Relaxed crystal structures

MoO3·H2O (P-1), relaxed in r2SCAN+rVV10:
{"group": "P-1", "cell": {"a": 7.311, "b": 3.682, "c": 6.564, "alpha": 108.63, "beta": 112.85, "gamma": 91.98}, "sites": [["Mo", "2i", 0.2101, 0.2893, 0.0432], ["O", "2i", 0.869, 0.2057, 0.9398], ["O", "2i", 0.465, 0.3826, 0.2002], ["O", "2i", 0.1749, 0.1334, 0.7554], ["O", "2i", 0.1903, 0.4976, 0.4012], ["H", "2i", 0.3099, 0.5186, 0.5437], ["H", "2i", 0.1286, 0.719, 0.4511]]}

Hg2MoO4 (P2/c), relaxed in r2SCAN+rVV10:
{"group": "P2/c", "cell": {"a": 6.328, "b": 4.939, "c": 8.341, "beta": 89.48}, "sites": [["Hg", "4g", 0.1975, 0.0387, 0.013], ["Mo", "2f", 0.5, 0.4668, 0.25], ["O", "4g", 0.2736, 0.6658, 0.2527], ["O", "4g", 0.4992, 0.2427, 0.0776]]}

Hg2MoO2F4 (P1), relaxed in r2SCAN+rVV10:
{"group": "P1", "cell": {"a": 5.678, "b": 5.184, "c": 5.039, "alpha": 96.45, "beta": 79.79, "gamma": 78.45}, "sites": [["Mo", "1a", 0.027, 0.033, 0.996], ["O", "1a", 0.0648, 0.2019, 0.2998], ["O", "1a", 0.2814, 0.061, 0.7706], ["F", "1a", 0.9457, 0.8161, 0.65], ["F", "1a", 0.1587, 0.6802, 0.0483], ["F", "1a", 0.7076, 0.9453, 0.1583], ["F", "1a", 0.8072, 0.3188, 0.905], ["Hg", "1a", 0.3488, 0.3879, 0.4198], ["Hg", "1a", 0.6563, 0.6455, 0.5432]]}

Hg3MoO2F4 (C2), no spin, relaxed in r2SCAN+rVV10:
{"group": "C2", "cell": {"a": 10.479, "b": 6.108, "c": 5.271, "beta": 94.76}, "sites": [["Hg", "2a", 0, 0, 0], ["Hg", "4c", 0.214, 0.9712, 0.7899], ["Mo", "2b", 0, 0.4748, 0.5], ["O", "4c", 0.112, 0.2981, 0.3838], ["F", "4c", 0.0948, 0.5191, 0.8197], ["F", "4c", 0.1065, 0.7289, 0.3872]]}

Hg2MoO2F4 (C2), relaxed in r2SCAN+rVV10:
{"group": "C2", "cell": {"a": 8.547, "b": 6.856, "c": 4.895, "beta": 96.72}, "sites": [["Mo", "2a", 0, 0, 0], ["O", "4c", 0.1322, 0.1569, 0.1884], ["F", "4c", 0.131, 0.775, 0.155], ["F", "4c", 0.1245, 0.9608, 0.7058], ["Hg", "4c", 0.3568, 1.0501, 0.3976]]}

Hg2MoO4 (Pnna), no spin, relaxed in r2SCAN+rVV10:
{"group": "Pnna", "cell": {"a": 7.363, "b": 9.264, "c": 7.437}, "sites": [["Mo", "4d", 0.9268, 0.25, 0.25], ["O", "8e", 0.0651, 0.3918, 0.3521], ["O", "8e", 0.7882, 0.328, 0.0895], ["Hg", "8e", 0.0558, 0.616, 0.284]]}

Hg2MoO4·H2O (P1), relaxed in r2SCAN:
{"group": "P1", "cell": {"a": 5.617, "b": 6.097, "c": 6.274, "alpha": 63.95, "beta": 63.05, "gamma": 77.3}, "sites": [["Mo", "1a", 0.105, 0.105, 0.791], ["O", "1a", 0.1869, 0.022, 0.0647], ["O", "1a", 0.8118, 0.9515, -0.1132], ["O", "1a", 0.0361, 0.4165, 0.6687], ["O", "1a", 0.3837, 1.0395, 0.5461], ["O", "1a", 0.8259, 0.3827, 0.3374], ["H", "1a", 0.8405, 0.4315, 0.459], ["H", "1a", 0.712, 0.2419, 0.4388], ["Hg", "1a", 0.358, 0.2937, 0.0784], ["Hg", "1a", 0.6051, 0.6484, -0.0143]]}

Hg2MoO4·H2O (P1), relaxed in r2SCAN+rVV10:
{"group": "P1", "cell": {"a": 7.243, "b": 4.686, "c": 5.477, "alpha": 69.4, "beta": 56.82, "gamma": 74.77}, "sites": [["Mo", "1a", 0.105, 0.105, 0.791], ["O", "1a", 0.1838, 0.2267, 0.992], ["O", "1a", 0.8644, 0.8961, 0.0764], ["O", "1a", 0.0325, 0.4162, 0.5598], ["O", "1a", 0.3259, 0.8775, 0.5684], ["O", "1a", 0.7105, 0.2428, 0.4979], ["H", "1a", 0.8491, 0.3003, 0.4499], ["H", "1a", 0.7498, 0.0787, 0.4022], ["Hg", "1a", 0.4056, 0.4521, 0.9887], ["Hg", "1a", 0.6347, 0.6923, 0.0729]]}

Hg2MoO4·H2O (P-1), no spin, relaxed in r2SCAN+rVV10:
{"group": "P-1", "cell": {"a": 7.015, "b": 4.956, "c": 9.196, "alpha": 88.74, "beta": 115.72, "gamma": 72.13}, "sites": [["Mo", "2i", 0.642, 0.6872, 0.2244], ["O", "2i", 0.8648, 0.8144, 0.3506], ["O", "2i", 0.5845, 0.4946, 0.3618], ["O", "2i", 0.3989, 0.9805, 0.1032], ["O", "2i", 0.7333, 0.4533, 0.1105], ["O", "2i", 0.0672, 0.7178, 0.0994], ["H", "2i", 0.9052, 0.7707, 0.028], ["H", "2i", 0.1354, 0.7105, 0.0263], ["Hg", "2i", 0.0876, 0.0198, 0.34], ["Hg", "2i", 0.3464, 0.2881, 0.3432]]}

Hg2MoO4·H2O (P1), relaxed in r2SCAN:
{"group": "P1", "cell": {"a": 5.994, "b": 5.728, "c": 6.314, "alpha": 66.1, "beta": 60.59, "gamma": 75.55}, "sites": [["Mo", "1a", 0, 0, 0], ["O", "1a", -0.0521, 0.1449, 0.2299], ["O", "1a", 0.8557, 0.6974, 0.1768], ["O", "1a", 0.8642, 0.2017, 0.7935], ["O", "1a", 0.3233, 0.9436, 0.816], ["O", "1a", 0.4555, 0.4833, 0.7232], ["H", "1a", 0.6088, 0.389, 0.7445], ["H", "1a", 0.4507, 0.6549, 0.7241], ["Hg", "1a", 0.1947, 0.3165, 0.2726], ["Hg", "1a", 0.5357, 0.4806, 0.2971]]}

Hg2MoO4·H2O (P21), relaxed in r2SCAN:
{"group": "P2_1", "cell": {"a": 8.044, "b": 6.859, "c": 5.665, "beta": 92.5}, "sites": [["Mo", "2a", 0.7574, 0, 0.9611], ["O", "2a", 0.8571, 0.0446, 0.2434], ["O", "2a", 0.5359, 0.0202, 0.0023], ["O", "2a", 0.818, 0.17, 0.7519], ["O", "2a", 0.8051, 0.767, 0.8638], ["O", "2a", 0.4709, 0.7141, 0.5492], ["H", "2a", 0.3603, 0.6833, 0.4823], ["H", "2a", 0.4856, 0.6346, 0.6915], ["Hg", "2a", 0.0752, 0.0467, 0.4689], ["Hg", "2a", 0.3285, 0.0348, 0.7528]]}

Hg2MoO4·H2O (Pbcn), relaxed in r2SCAN:
{"group": "Pbcn", "cell": {"a": 7.091, "b": 14.517, "c": 6.223}, "sites": [["Mo", "4c", 0, 0.0886, 0.25], ["O", "8d", 0.1053, 0.1649, 0.4427], ["O", "8d", 0.1756, 0.0211, 0.1295], ["O", "4c", 0.5, 0.103, 0.25], ["H", "8d", 0.3965, 0.0635, 0.2006], ["Hg", "8d", 0.3543, 0.1469, 0.631]]}

Hg2MoO4·H2O (C2/c), no spin, relaxed in r2SCAN+rVV10:
{"group": "C2/c", "cell": {"a": 7, "b": 14.468, "c": 5.886, "beta": 95.29}, "sites": [["Mo", "4e", 0, 0.0899, 0.25], ["O", "8f", 0.896, 0.166, 0.4461], ["O", "8f", 0.8209, 0.022, 0.1036], ["O", "4e", 0.5, 0.0896, 0.25], ["H", "8f", 0.6029, 0.0507, 0.1991], ["Hg", "8f", 0.6471, 0.1485, 0.6372]]}

Hg2MoO4·H2O (P-1), relaxed in r2SCAN+D4:
{"group": "P-1", "cell": {"a": 7.046, "b": 8.628, "c": 6.09, "alpha": 82.15, "beta": 92.15, "gamma": 53.25}, "sites": [["Mo", "2i", 0.8627, 0.1875, 0.2097], ["O", "2i", 0.6503, 0.3475, 0.3778], ["O", "2i", 0.851, 0.3481, -0.0185], ["O", "2i", 0.7816, 0.0497, 0.1115], ["O", "2i", 0.1507, 0.036, 0.367], ["O", "2i", 0.3405, 0.2142, 0.2185], ["H", "2i", 0.5052, 0.1345, 0.1843], ["H", "2i", 0.3059, 0.1252, 0.2858], ["Hg", "2i", 0.4246, 0.3188, 0.5825], ["Hg", "2i", 0.1274, 0.3159, 0.8065]]}

Hg2MoO4·H2O (C2/c), relaxed in r2SCAN+rVV10:
{"group": "C2/c", "cell": {"a": 7, "b": 14.468, "c": 5.886, "beta": 95.29}, "sites": [["Mo", "4e", 0, 0.0899, 0.25], ["O", "8f", 0.896, 0.166, 0.446], ["O", "8f", 0.8209, 0.022, 0.1036], ["O", "4e", 0.5, 0.0896, 0.25], ["H", "8f", 0.6029, 0.0507, 0.1991], ["Hg", "8f", 0.6471, 0.1485, 0.6372]]}
